Relaxed structures from a DFT study of the gas-phase ligand exchange HfI4 + SiH3N(CH3)2 → Hf(N(CH3)2)I3 + SiH3I

They can include metastable forms and fragments. Learned potentials proposed many of the starting structures.

A free molecule (2 C, 6 H, 1 Hf, 3 I and 1 N atoms, singlet), relaxed in ωB97X-D3(BJ):
13
pbc="F F F"
Hf 1.051 1.025 0.945
C -0.548 -1.613 0.185
H -0.108 -2.023 1.105
H -0.239 -2.25 -0.663
H -1.648 -1.665 0.272
N -0.109 -0.245 -0.011
C -0.639 0.393 -1.211
H -1.741 0.451 -1.183
H -0.266 1.432 -1.301
H -0.321 -0.14 -2.124
I 3.045 1.702 -0.71
I -0.438 3.157 1.582
I 1.961 -0.222 3.115

The reactants' complex (2 C, 9 H, 1 Hf, 4 I, 1 N and 1 Si atoms, singlet), relaxed in ωB97X-D3(BJ):
18
pbc="F F F"
Hf 0.998 -0.937 -1.606
I -0.726 -2.972 -1.326
I 0.232 1.088 -3.197
I 3.111 -0.733 0.057
I 2.445 -2.136 -3.52
C -1.654 0.264 -0.082
H -1.829 0.681 -1.083
H -2.086 -0.743 -0.039
H -2.156 0.899 0.665
N -0.188 0.211 0.189
C 0.284 1.615 0.367
H -0.176 2.065 1.265
H 1.375 1.636 0.476
H 0 2.211 -0.509
Si 0.073 -0.643 1.766
H 0.339 -2.076 1.563
H -1.199 -0.465 2.513
H 1.157 0.033 2.501
